Relaxed structures from a DFT study of these cases:
- a 2-atom W cluster on bare WC(0001), ending in W
- a single W adatom on bare WC(0001), ending in W
- a 3-atom W cluster on bare WC(0001), ending in W
- a 4-atom W cluster on bare WC(0001), ending in W
- a 5-atom W cluster on bare WC(0001), ending in W
- a 6-atom W cluster on bare WC(0001), ending in W

They can include metastable forms and reference structures, such as a clean host or a free molecule. Learned potentials proposed many of the starting structures, and made any amorphous part.

A slab (C36W49), relaxed in r2SCAN+rVV10 with the first 36 atoms held:
85
Lattice="10.0706 0 0 -5.0353 8.7213 0 0 0 27" pbc="T T F"
W 0 0 2
W 5.035 0 2
W 2.518 1.454 2
W 7.553 1.454 2
W 0 2.907 2
W 5.035 2.907 2
W -2.518 4.361 2
W 2.518 4.361 2
W 0 5.814 2
W 5.035 5.814 2
W -2.518 7.268 2
W 2.518 7.268 2
C 1.678 0 3.416
C 6.714 0 3.416
C -0.839 1.454 3.416
C 4.196 1.454 3.416
C 1.678 2.907 3.416
C 6.714 2.907 3.416
C -0.839 4.361 3.416
C 4.196 4.361 3.416
C -3.357 5.814 3.416
C 1.678 5.814 3.416
C -0.839 7.268 3.416
C 4.196 7.268 3.416
W 0 0 4.833
W 5.035 0 4.833
W 2.518 1.454 4.833
W 7.553 1.454 4.833
W 0 2.907 4.833
W 5.035 2.907 4.833
W -2.518 4.361 4.833
W 2.518 4.361 4.833
W 0 5.814 4.833
W 5.035 5.814 4.833
W -2.518 7.268 4.833
W 2.518 7.268 4.833
C 1.679 0.001 6.252
C 6.714 0 6.252
C -0.839 1.454 6.253
C 4.196 1.453 6.251
C 1.678 2.907 6.251
C 6.714 2.907 6.251
C -0.84 4.361 6.252
C 4.196 4.361 6.257
C -3.357 5.815 6.251
C 1.678 5.815 6.251
C -0.839 7.268 6.253
C 4.196 7.269 6.251
W 0 0.001 7.667
W 5.035 0 7.667
W 2.516 1.451 7.67
W 7.554 1.454 7.667
W 0 2.906 7.667
W 5.036 2.906 7.669
W -2.514 4.361 7.67
W 2.516 4.361 7.669
W 0 5.815 7.667
W 5.036 5.816 7.669
W -2.517 7.268 7.667
W 2.516 7.271 7.67
C 1.684 0.009 9.111
C 4.185 1.438 9.094
C -0.839 1.454 9.097
C 1.67 2.889 9.094
C 6.734 2.909 9.093
C -0.849 4.361 9.111
C 4.196 4.361 9.105
C -3.337 5.812 9.093
C 1.67 5.833 9.093
C -0.839 7.268 9.097
C 4.184 7.284 9.093
C 1.684 8.713 9.111
W 0.005 0.014 10.454
W 7.563 1.442 10.454
W 2.523 1.463 10.469
W -0.015 2.904 10.454
W 5.045 2.89 10.491
W 2.498 4.361 10.491
W 7.542 4.361 10.47
W -0.015 5.817 10.454
W 5.045 5.832 10.49
W -2.508 7.279 10.454
W 2.523 7.259 10.47
W 0.005 8.707 10.454
W 4.196 4.362 12.349

A slab (C36W49), relaxed in RPBE with the first 36 atoms held:
85
Lattice="10.0706 0 0 -5.0353 8.7213 0 0 0 27" pbc="T T F"
W 0 0 2
W 5.035 0 2
W 2.518 1.454 2
W 7.553 1.454 2
W 0 2.907 2
W 5.035 2.907 2
W -2.518 4.361 2
W 2.518 4.361 2
W 0 5.814 2
W 5.035 5.814 2
W -2.518 7.268 2
W 2.518 7.268 2
C 1.678 0 3.416
C 6.714 0 3.416
C -0.839 1.454 3.416
C 4.196 1.454 3.416
C 1.678 2.907 3.416
C 6.714 2.907 3.416
C -0.839 4.361 3.416
C 4.196 4.361 3.416
C -3.357 5.814 3.416
C 1.678 5.814 3.416
C -0.839 7.268 3.416
C 4.196 7.268 3.416
W 0 0 4.833
W 5.035 0 4.833
W 2.518 1.454 4.833
W 7.553 1.454 4.833
W 0 2.907 4.833
W 5.035 2.907 4.833
W -2.518 4.361 4.833
W 2.518 4.361 4.833
W 0 5.814 4.833
W 5.035 5.814 4.833
W -2.518 7.268 4.833
W 2.518 7.268 4.833
C 1.679 0.001 6.27
C 6.714 -0.001 6.27
C -0.839 1.454 6.272
C 4.197 1.453 6.269
C 1.678 2.907 6.269
C 6.714 2.906 6.269
C -0.84 4.361 6.27
C 4.196 4.361 6.275
C -3.357 5.815 6.269
C 1.678 5.814 6.269
C -0.839 7.268 6.272
C 4.197 7.269 6.269
W -0.001 0 7.702
W 5.035 0 7.702
W 2.516 1.452 7.705
W 7.553 1.454 7.702
W 0 2.907 7.702
W 5.036 2.906 7.705
W -2.515 4.361 7.705
W 2.516 4.361 7.705
W 0 5.815 7.702
W 5.036 5.816 7.705
W -2.517 7.268 7.702
W 2.516 7.27 7.705
C 4.186 1.44 9.146
C -0.839 1.454 9.149
C 1.672 2.892 9.146
C 6.73 2.909 9.146
C -3.34 5.812 9.146
C 1.672 5.83 9.146
C -0.839 7.268 9.149
C 4.186 7.282 9.146
C 1.684 0.009 9.164
C -0.85 4.361 9.164
C 4.196 4.361 9.166
C 1.684 8.712 9.164
W 0.005 0.014 10.521
W 7.562 1.443 10.521
W 2.523 1.462 10.535
W -0.014 2.905 10.521
W 7.543 4.361 10.535
W -0.014 5.817 10.521
W -2.508 7.279 10.521
W 2.523 7.259 10.535
W 0.005 8.708 10.521
W 5.045 2.89 10.567
W 2.498 4.361 10.567
W 5.045 5.832 10.567
W 4.196 4.361 12.455

A slab (C36W49), relaxed in PBEsol with the first 36 atoms held:
85
Lattice="10.0706 0 0 -5.0353 8.7213 0 0 0 27" pbc="T T F"
W 0 0 2
W 5.035 0 2
W 2.518 1.454 2
W 7.553 1.454 2
W 0 2.907 2
W 5.035 2.907 2
W -2.518 4.361 2
W 2.518 4.361 2
W 0 5.814 2
W 5.035 5.814 2
W -2.518 7.268 2
W 2.518 7.268 2
C 1.678 0 3.416
C 6.714 0 3.416
C -0.839 1.454 3.416
C 4.196 1.454 3.416
C 1.678 2.907 3.416
C 6.714 2.907 3.416
C -0.839 4.361 3.416
C 4.196 4.361 3.416
C -3.357 5.814 3.416
C 1.678 5.814 3.416
C -0.839 7.268 3.416
C 4.196 7.268 3.416
W 0 0 4.833
W 5.035 0 4.833
W 2.518 1.454 4.833
W 7.553 1.454 4.833
W 0 2.907 4.833
W 5.035 2.907 4.833
W -2.518 4.361 4.833
W 2.518 4.361 4.833
W 0 5.814 4.833
W 5.035 5.814 4.833
W -2.518 7.268 4.833
W 2.518 7.268 4.833
C 1.679 0.001 6.246
C 6.714 0 6.246
C -0.839 1.454 6.248
C 4.196 1.453 6.245
C 1.678 2.907 6.245
C 6.714 2.907 6.245
C -0.84 4.361 6.246
C -3.356 5.815 6.245
C 1.678 5.815 6.245
C -0.839 7.268 6.248
C 4.196 7.269 6.245
C 4.196 4.361 6.252
W -0.001 0 7.659
W 5.035 0 7.659
W 2.516 1.451 7.662
W 7.553 1.454 7.659
W 0 2.907 7.659
W 5.036 2.905 7.66
W -2.515 4.361 7.662
W 2.515 4.361 7.66
W 0 5.815 7.659
W 5.036 5.816 7.66
W -2.517 7.268 7.659
W 2.516 7.271 7.662
C 1.684 0.01 9.099
C 4.184 1.438 9.081
C -0.839 1.454 9.084
C 1.671 2.889 9.081
C 6.733 2.91 9.081
C -0.851 4.361 9.099
C 4.196 4.361 9.094
C -3.338 5.812 9.081
C 1.671 5.832 9.081
C -0.839 7.268 9.084
C 4.184 7.283 9.081
C 1.684 8.711 9.099
W 0.004 0.015 10.434
W 7.563 1.443 10.434
W 2.523 1.463 10.45
W -0.015 2.904 10.434
W 7.542 4.361 10.45
W -0.015 5.818 10.434
W -2.507 7.279 10.434
W 2.523 7.258 10.45
W 0.004 8.707 10.434
W 5.045 2.889 10.473
W 2.497 4.361 10.473
W 5.046 5.832 10.473
W 4.196 4.361 12.321

A slab (C36W50), relaxed in r2SCAN+rVV10 with the first 36 atoms held:
86
Lattice="10.0706 0 0 -5.0353 8.7213 0 0 0 27" pbc="T T F"
W 0 0 2
W 5.035 0 2
W 2.518 1.454 2
W 7.553 1.454 2
W 0 2.907 2
W 5.035 2.907 2
W -2.518 4.361 2
W 2.518 4.361 2
W 0 5.814 2
W 5.035 5.814 2
W -2.518 7.268 2
W 2.518 7.268 2
C 1.678 0 3.416
C 6.714 0 3.416
C -0.839 1.454 3.416
C 4.196 1.454 3.416
C 1.678 2.907 3.416
C 6.714 2.907 3.416
C -0.839 4.361 3.416
C 4.196 4.361 3.416
C -3.357 5.814 3.416
C 1.678 5.814 3.416
C -0.839 7.268 3.416
C 4.196 7.268 3.416
W 0 0 4.833
W 5.035 0 4.833
W 2.518 1.454 4.833
W 7.553 1.454 4.833
W 0 2.907 4.833
W 5.035 2.907 4.833
W -2.518 4.361 4.833
W 2.518 4.361 4.833
W 0 5.814 4.833
W 5.035 5.814 4.833
W -2.518 7.268 4.833
W 2.518 7.268 4.833
C 1.677 0.002 6.254
C 6.712 0.003 6.254
C 4.197 1.454 6.252
C 9.23 1.454 6.257
C 1.679 2.908 6.251
C 6.713 2.908 6.256
C -0.843 4.36 6.252
C 4.199 4.362 6.254
C 1.678 5.815 6.251
C 6.712 5.813 6.254
C -0.84 7.269 6.252
C 4.198 7.266 6.257
W 0.004 0.002 7.669
W 5.036 0 7.667
W 2.522 1.452 7.665
W 7.547 1.455 7.672
W -0.001 2.91 7.662
W 5.039 2.908 7.67
W 2.519 4.356 7.662
W 7.549 4.361 7.674
W -0.005 5.812 7.661
W 5.037 5.817 7.676
W -2.516 7.268 7.667
W 2.517 7.265 7.667
C 4.198 1.45 9.101
C 9.222 1.466 9.106
C 1.702 2.91 9.089
C 6.714 2.904 9.114
C -0.851 4.373 9.093
C 4.201 4.36 9.105
C 1.663 5.796 9.076
C 6.713 5.812 9.117
C -0.846 7.266 9.099
C 4.212 7.267 9.114
C -3.331 8.715 9.084
C 1.671 8.719 9.093
W -0.015 5.821 10.445
W 0.043 0.057 10.508
W 7.544 1.443 10.549
W 2.543 1.476 10.456
W 0.021 2.917 10.466
W 5.027 2.904 10.458
W -2.518 4.37 10.473
W 2.527 4.376 10.452
W 5.026 5.807 10.482
W 2.502 7.242 10.456
W -2.522 7.263 10.457
W -0.025 8.719 10.451
W -0.978 1.835 12.532
W 3.678 8.239 12.505

A slab (C36W50), relaxed in RPBE with the first 36 atoms held:
86
Lattice="10.0706 0 0 -5.0353 8.7213 0 0 0 27" pbc="T T F"
W 0 0 2
W 5.035 0 2
W 2.518 1.454 2
W 7.553 1.454 2
W 0 2.907 2
W 5.035 2.907 2
W -2.518 4.361 2
W 2.518 4.361 2
W 0 5.814 2
W 5.035 5.814 2
W -2.518 7.268 2
W 2.518 7.268 2
C 1.678 0 3.416
C 6.714 0 3.416
C -0.839 1.454 3.416
C 4.196 1.454 3.416
C 1.678 2.907 3.416
C 6.714 2.907 3.416
C -0.839 4.361 3.416
C 4.196 4.361 3.416
C -3.357 5.814 3.416
C 1.678 5.814 3.416
C -0.839 7.268 3.416
C 4.196 7.268 3.416
W 0 0 4.833
W 5.035 0 4.833
W 2.518 1.454 4.833
W 7.553 1.454 4.833
W 0 2.907 4.833
W 5.035 2.907 4.833
W -2.518 4.361 4.833
W 2.518 4.361 4.833
W 0 5.814 4.833
W 5.035 5.814 4.833
W -2.518 7.268 4.833
W 2.518 7.268 4.833
C 1.677 0.001 6.273
C 6.712 0.003 6.272
C -0.84 1.454 6.275
C 4.196 1.455 6.271
C 1.678 2.908 6.27
C 6.714 2.907 6.274
C -0.843 4.36 6.271
C 4.199 4.362 6.273
C 1.678 5.815 6.269
C 6.713 5.813 6.273
C -0.84 7.269 6.27
C 4.198 7.266 6.275
W 0.003 0.002 7.706
W 5.036 0 7.702
W 2.52 1.453 7.7
W 7.548 1.454 7.708
W -0.002 2.91 7.698
W 5.039 2.908 7.705
W 2.519 4.357 7.697
W 7.549 4.36 7.71
W -0.005 5.812 7.696
W 5.037 5.817 7.711
W -2.517 7.268 7.703
W 2.517 7.265 7.702
C 1.699 2.911 9.142
C -0.85 4.37 9.146
C 1.666 5.8 9.129
C -3.335 8.716 9.139
C 1.671 8.72 9.144
C 4.197 1.451 9.153
C 9.22 1.465 9.161
C 6.717 2.899 9.168
C 4.202 4.361 9.157
C 6.713 5.81 9.17
C -0.846 7.266 9.151
C 4.211 7.27 9.167
W 2.543 1.474 10.521
W 0.021 2.917 10.538
W 5.029 2.907 10.524
W -2.52 4.368 10.54
W 2.525 4.376 10.518
W -0.012 5.82 10.51
W 2.501 7.248 10.528
W -2.522 7.264 10.524
W -0.023 8.719 10.516
W 0.041 0.049 10.581
W 7.54 1.438 10.624
W 5.028 5.806 10.551
W -0.981 1.832 12.649
W 3.7 8.21 12.622

A slab (C36W50), relaxed in PBEsol with the first 36 atoms held:
86
Lattice="10.0706 0 0 -5.0353 8.7213 0 0 0 27" pbc="T T F"
W 0 0 2
W 5.035 0 2
W 2.518 1.454 2
W 7.553 1.454 2
W 0 2.907 2
W 5.035 2.907 2
W -2.518 4.361 2
W 2.518 4.361 2
W 0 5.814 2
W 5.035 5.814 2
W -2.518 7.268 2
W 2.518 7.268 2
C 1.678 0 3.416
C 6.714 0 3.416
C -0.839 1.454 3.416
C 4.196 1.454 3.416
C 1.678 2.907 3.416
C 6.714 2.907 3.416
C -0.839 4.361 3.416
C 4.196 4.361 3.416
C -3.357 5.814 3.416
C 1.678 5.814 3.416
C -0.839 7.268 3.416
C 4.196 7.268 3.416
W 0 0 4.833
W 5.035 0 4.833
W 2.518 1.454 4.833
W 7.553 1.454 4.833
W 0 2.907 4.833
W 5.035 2.907 4.833
W -2.518 4.361 4.833
W 2.518 4.361 4.833
W 0 5.814 4.833
W 5.035 5.814 4.833
W -2.518 7.268 4.833
W 2.518 7.268 4.833
C 1.677 0.002 6.248
C 6.712 0.003 6.247
C 4.197 1.455 6.246
C 1.679 2.908 6.245
C 6.713 2.907 6.25
C -0.843 4.36 6.246
C 4.199 4.362 6.248
C 1.678 5.815 6.245
C 6.712 5.813 6.248
C -0.84 7.269 6.246
C 9.23 1.454 6.251
C 4.198 7.266 6.251
W 0.004 0.002 7.66
W 5.036 0 7.659
W 2.521 1.453 7.657
W 7.547 1.455 7.663
W -0.002 2.911 7.654
W 5.039 2.908 7.662
W 2.519 4.357 7.654
W 7.549 4.361 7.667
W -0.005 5.812 7.653
W 5.037 5.816 7.668
W -2.516 7.267 7.659
W 2.517 7.264 7.658
C 4.197 1.451 9.088
C 9.22 1.467 9.088
C 1.701 2.911 9.078
C 6.716 2.901 9.103
C -0.852 4.372 9.081
C 4.201 4.361 9.093
C 1.663 5.796 9.065
C 6.713 5.81 9.106
C -0.846 7.265 9.086
C 4.212 7.269 9.1
C -3.328 8.715 9.072
C 1.669 8.718 9.078
W 2.543 1.476 10.436
W 5.027 2.908 10.438
W 2.526 4.378 10.433
W -0.013 5.821 10.424
W 2.502 7.247 10.44
W -2.521 7.263 10.438
W -0.025 8.719 10.431
W 0.044 0.057 10.483
W 7.539 1.435 10.528
W 0.018 2.914 10.45
W -2.519 4.366 10.456
W 5.026 5.808 10.467
W -0.964 1.81 12.504
W 3.701 8.21 12.476

A slab (C36W51), relaxed in r2SCAN+rVV10 with the first 36 atoms held:
87
Lattice="10.0706 0 0 -5.0353 8.7213 0 0 0 27" pbc="T T F"
W 0 0 2
W 5.035 0 2
W 2.518 1.454 2
W 7.553 1.454 2
W 0 2.907 2
W 5.035 2.907 2
W -2.518 4.361 2
W 2.518 4.361 2
W 0 5.814 2
W 5.035 5.814 2
W -2.518 7.268 2
W 2.518 7.268 2
C 1.678 0 3.416
C 6.714 0 3.416
C -0.839 1.454 3.416
C 4.196 1.454 3.416
C 1.678 2.907 3.416
C 6.714 2.907 3.416
C -0.839 4.361 3.416
C 4.196 4.361 3.416
C -3.357 5.814 3.416
C 1.678 5.814 3.416
C -0.839 7.268 3.416
C 4.196 7.268 3.416
W 0 0 4.833
W 5.035 0 4.833
W 2.518 1.454 4.833
W 7.553 1.454 4.833
W 0 2.907 4.833
W 5.035 2.907 4.833
W -2.518 4.361 4.833
W 2.518 4.361 4.833
W 0 5.814 4.833
W 5.035 5.814 4.833
W -2.518 7.268 4.833
W 2.518 7.268 4.833
C 1.681 0.001 6.25
C -0.836 1.457 6.247
C 4.196 7.268 6.249
C 1.677 8.72 6.249
C 4.196 1.452 6.251
C 1.681 2.911 6.253
C 6.712 2.907 6.254
C -0.837 4.362 6.254
C 4.195 4.36 6.254
C 1.678 5.813 6.255
C 6.712 5.814 6.253
C -0.839 7.264 6.253
W -0.001 0.008 7.659
W 2.519 1.451 7.665
W 7.553 1.451 7.659
W 0.007 2.914 7.67
W 5.029 2.903 7.675
W 2.524 4.362 7.678
W 7.553 4.357 7.668
W 0.002 5.809 7.678
W 5.034 5.819 7.67
W -2.517 7.267 7.666
W 2.513 7.272 7.664
W -0.004 8.712 7.669
C 1.668 0.024 9.083
C 4.189 1.427 9.085
C -0.814 1.466 9.082
C 1.689 2.911 9.109
C 6.699 2.875 9.082
C -0.835 4.357 9.113
C 4.194 4.366 9.117
C -3.347 5.81 9.089
C 1.679 5.817 9.112
C -0.833 7.259 9.106
C 4.18 7.297 9.07
C 1.666 8.707 9.086
W 0.01 0.036 10.447
W 7.582 1.421 10.449
W 2.518 1.459 10.452
W 5.034 2.818 10.529
W 0.031 2.898 10.46
W 7.547 4.314 10.526
W 2.533 4.384 10.48
W 0.007 5.816 10.488
W 5.056 5.924 10.489
W -2.532 7.29 10.468
W 2.522 7.259 10.455
W 0.008 8.7 10.463
W 6.743 2.76 12.506
W 5.088 4.541 12.551
W -2.776 5.684 12.553

A slab (C36W51), relaxed in r2SCAN+rVV10 with the first 36 atoms held:
87
Lattice="10.0706 0 0 -5.0353 8.7213 0 0 0 27" pbc="T T F"
W 0 0 2
W 5.035 0 2
W 2.518 1.454 2
W 7.553 1.454 2
W 0 2.907 2
W 5.035 2.907 2
W -2.518 4.361 2
W 2.518 4.361 2
W 0 5.814 2
W 5.035 5.814 2
W -2.518 7.268 2
W 2.518 7.268 2
C 1.678 0 3.416
C 6.714 0 3.416
C -0.839 1.454 3.416
C 4.196 1.454 3.416
C 1.678 2.907 3.416
C 6.714 2.907 3.416
C -0.839 4.361 3.416
C 4.196 4.361 3.416
C -3.357 5.814 3.416
C 1.678 5.814 3.416
C -0.839 7.268 3.416
C 4.196 7.268 3.416
W 0 0 4.833
W 5.035 0 4.833
W 2.518 1.454 4.833
W 7.553 1.454 4.833
W 0 2.907 4.833
W 5.035 2.907 4.833
W -2.518 4.361 4.833
W 2.518 4.361 4.833
W 0 5.814 4.833
W 5.035 5.814 4.833
W -2.518 7.268 4.833
W 2.518 7.268 4.833
C 4.198 7.268 6.247
C 1.679 0.002 6.251
C 6.712 0.003 6.256
C 4.193 1.453 6.253
C 9.229 1.455 6.258
C 1.676 2.906 6.252
C 6.716 2.908 6.259
C -0.84 4.36 6.257
C 4.195 4.36 6.252
C -3.353 5.81 6.251
C 1.676 5.813 6.251
C -0.838 7.264 6.257
W 0.007 0.008 7.661
W 5.029 0 7.668
W 2.518 1.457 7.669
W 7.553 1.453 7.678
W -0.001 2.909 7.674
W 5.033 2.911 7.666
W 2.514 4.363 7.662
W 7.556 4.354 7.681
W -0.003 5.806 7.676
W 5.041 5.815 7.656
W -2.517 7.264 7.661
W 2.52 7.268 7.659
C 1.67 0.023 9.086
C -0.824 1.459 9.091
C 4.184 1.47 9.093
C 1.674 2.91 9.108
C 6.729 2.907 9.133
C -0.846 4.364 9.128
C 4.184 4.385 9.07
C 1.678 5.811 9.081
C 6.715 5.793 9.091
C -0.851 7.254 9.1
C 4.227 7.268 9.073
C 1.666 8.714 9.099
W 2.523 4.347 10.447
W 5.04 5.803 10.441
W 2.559 7.252 10.428
W 7.571 1.414 10.546
W 2.478 1.464 10.47
W 0.001 2.897 10.461
W 5.026 2.927 10.458
W 7.536 4.373 10.497
W -2.538 7.281 10.466
W -0.053 8.706 10.505
W 5.037 8.711 10.452
W 0.019 5.816 10.555
W 5.961 1.782 12.509
W -1.062 7.093 12.49
W 1.282 8.081 12.524

A slab (C36W51), relaxed in r2SCAN+rVV10 with the first 36 atoms held:
87
Lattice="10.0706 0 0 -5.0353 8.7213 0 0 0 27" pbc="T T F"
W 0 0 2
W 5.035 0 2
W 2.518 1.454 2
W 7.553 1.454 2
W 0 2.907 2
W 5.035 2.907 2
W -2.518 4.361 2
W 2.518 4.361 2
W 0 5.814 2
W 5.035 5.814 2
W -2.518 7.268 2
W 2.518 7.268 2
C 1.678 0 3.416
C 6.714 0 3.416
C -0.839 1.454 3.416
C 4.196 1.454 3.416
C 1.678 2.907 3.416
C 6.714 2.907 3.416
C -0.839 4.361 3.416
C 4.196 4.361 3.416
C -3.357 5.814 3.416
C 1.678 5.814 3.416
C -0.839 7.268 3.416
C 4.196 7.268 3.416
W 0 0 4.833
W 5.035 0 4.833
W 2.518 1.454 4.833
W 7.553 1.454 4.833
W 0 2.907 4.833
W 5.035 2.907 4.833
W -2.518 4.361 4.833
W 2.518 4.361 4.833
W 0 5.814 4.833
W 5.035 5.814 4.833
W -2.518 7.268 4.833
W 2.518 7.268 4.833
C 6.714 0 6.256
C 4.198 1.454 6.255
C 9.229 1.455 6.252
C 1.678 2.906 6.252
C 6.712 2.907 6.255
C -0.84 4.363 6.255
C 4.198 4.361 6.258
C 1.677 5.816 6.258
C 6.713 5.814 6.256
C -0.839 7.266 6.255
C 4.195 7.265 6.258
C -3.355 8.72 6.252
W 0 -0.001 7.657
W 5.035 0.001 7.668
W 2.521 1.451 7.662
W 7.548 1.457 7.669
W -0.005 2.908 7.663
W 5.037 2.908 7.672
W -2.517 4.361 7.669
W 2.518 4.362 7.664
W 0 5.816 7.672
W 5.037 5.811 7.676
W -2.513 7.264 7.668
W 2.514 7.268 7.675
C 6.708 0.012 9.101
C 4.199 1.453 9.109
C 9.215 1.474 9.092
C 1.663 2.881 9.077
C 6.711 2.904 9.112
C -0.841 4.363 9.111
C 4.211 4.365 9.116
C -3.347 5.815 9.105
C 1.674 5.827 9.116
C -0.84 7.263 9.111
C 4.189 7.255 9.108
C -3.329 8.718 9.091
W 0.012 0.013 10.405
W 2.487 4.306 10.429
W 2.525 1.456 10.46
W 7.554 1.459 10.471
W 0 2.914 10.461
W 5.031 2.896 10.472
W 7.55 4.351 10.455
W -0.007 5.804 10.475
W 5.074 5.826 10.519
W -2.512 7.271 10.468
W 2.503 7.31 10.516
W -0.008 8.715 10.453
W 3.149 5.531 12.597
W 4.384 7.698 12.643
W 3.656 6.634 14.542

A slab (C36W51), relaxed in RPBE with the first 36 atoms held:
87
Lattice="10.0706 0 0 -5.0353 8.7213 0 0 0 27" pbc="T T F"
W 0 0 2
W 5.035 0 2
W 2.518 1.454 2
W 7.553 1.454 2
W 0 2.907 2
W 5.035 2.907 2
W -2.518 4.361 2
W 2.518 4.361 2
W 0 5.814 2
W 5.035 5.814 2
W -2.518 7.268 2
W 2.518 7.268 2
C 1.678 0 3.416
C 6.714 0 3.416
C -0.839 1.454 3.416
C 4.196 1.454 3.416
C 1.678 2.907 3.416
C 6.714 2.907 3.416
C -0.839 4.361 3.416
C 4.196 4.361 3.416
C -3.357 5.814 3.416
C 1.678 5.814 3.416
C -0.839 7.268 3.416
C 4.196 7.268 3.416
W 0 0 4.833
W 5.035 0 4.833
W 2.518 1.454 4.833
W 7.553 1.454 4.833
W 0 2.907 4.833
W 5.035 2.907 4.833
W -2.518 4.361 4.833
W 2.518 4.361 4.833
W 0 5.814 4.833
W 5.035 5.814 4.833
W -2.518 7.268 4.833
W 2.518 7.268 4.833
C 1.681 0.001 6.269
C -0.836 1.456 6.266
C 4.196 1.452 6.27
C 1.68 2.91 6.272
C 6.712 2.907 6.272
C -0.838 4.362 6.272
C 4.195 4.36 6.272
C 1.678 5.814 6.273
C 6.712 5.814 6.271
C -0.839 7.265 6.272
C 4.197 7.268 6.268
C 1.678 8.72 6.268
W 0 0.006 7.695
W 2.519 1.452 7.7
W 7.553 1.451 7.696
W 0.005 2.914 7.705
W 5.03 2.904 7.71
W 2.523 4.362 7.712
W 7.553 4.357 7.704
W 0.001 5.81 7.712
W 5.035 5.818 7.707
W -2.517 7.267 7.701
W 2.515 7.272 7.699
W -0.003 8.714 7.704
C 1.671 0.021 9.137
C 4.191 1.433 9.14
C -0.817 1.464 9.135
C 6.7 2.879 9.139
C -3.345 5.81 9.143
C 4.184 7.291 9.128
C 1.668 8.708 9.138
C 1.686 2.911 9.159
C -0.84 4.358 9.165
C 4.196 4.365 9.17
C 1.678 5.817 9.163
C -0.834 7.262 9.156
W 0.007 0.035 10.513
W 7.577 1.422 10.523
W 2.518 1.458 10.517
W 0.029 2.902 10.526
W 2.522 4.38 10.546
W -2.527 7.29 10.54
W 2.523 7.26 10.521
W 0.006 8.701 10.529
W 5.029 2.83 10.597
W 7.547 4.319 10.595
W 0.007 5.816 10.552
W 5.057 5.907 10.562
W 6.752 2.754 12.625
W 5.062 4.536 12.676
W -2.795 5.688 12.667

A slab (C36W51), relaxed in PBEsol with the first 36 atoms held:
87
Lattice="10.0706 0 0 -5.0353 8.7213 0 0 0 27" pbc="T T F"
W 0 0 2
W 5.035 0 2
W 2.518 1.454 2
W 7.553 1.454 2
W 0 2.907 2
W 5.035 2.907 2
W -2.518 4.361 2
W 2.518 4.361 2
W 0 5.814 2
W 5.035 5.814 2
W -2.518 7.268 2
W 2.518 7.268 2
C 1.678 0 3.416
C 6.714 0 3.416
C -0.839 1.454 3.416
C 4.196 1.454 3.416
C 1.678 2.907 3.416
C 6.714 2.907 3.416
C -0.839 4.361 3.416
C 4.196 4.361 3.416
C -3.357 5.814 3.416
C 1.678 5.814 3.416
C -0.839 7.268 3.416
C 4.196 7.268 3.416
W 0 0 4.833
W 5.035 0 4.833
W 2.518 1.454 4.833
W 7.553 1.454 4.833
W 0 2.907 4.833
W 5.035 2.907 4.833
W -2.518 4.361 4.833
W 2.518 4.361 4.833
W 0 5.814 4.833
W 5.035 5.814 4.833
W -2.518 7.268 4.833
W 2.518 7.268 4.833
C 1.681 0.001 6.244
C -0.836 1.456 6.242
C 4.196 1.452 6.245
C 1.68 2.91 6.248
C 6.712 2.907 6.248
C -0.838 4.362 6.248
C 4.195 4.36 6.248
C 1.677 5.813 6.248
C 6.712 5.814 6.247
C -0.838 7.264 6.247
C 4.196 7.269 6.244
C 1.678 8.72 6.243
W 0 0.008 7.652
W 2.518 1.452 7.657
W 7.554 1.451 7.651
W 0.005 2.914 7.663
W 5.03 2.903 7.665
W 2.523 4.362 7.669
W 7.553 4.357 7.659
W 0.002 5.809 7.669
W 5.033 5.819 7.661
W -2.517 7.268 7.656
W 2.514 7.272 7.656
W -0.003 8.713 7.66
C 1.67 0.023 9.072
C 4.189 1.429 9.074
C -0.814 1.465 9.073
C 1.687 2.911 9.096
C 6.702 2.879 9.07
C -0.837 4.357 9.101
C 4.194 4.365 9.102
C -3.348 5.812 9.072
C 1.678 5.817 9.098
C -0.83 7.261 9.089
C 4.18 7.296 9.061
C 1.666 8.706 9.072
W 0.01 0.033 10.431
W 7.576 1.421 10.435
W 2.518 1.46 10.433
W 0.031 2.901 10.445
W 2.521 7.258 10.434
W 0.008 8.699 10.442
W 5.037 2.823 10.5
W 7.545 4.327 10.506
W 2.528 4.379 10.461
W 0.01 5.816 10.465
W 5.055 5.918 10.469
W -2.529 7.288 10.45
W 6.795 2.769 12.476
W 5.08 4.503 12.513
W -2.861 5.747 12.52
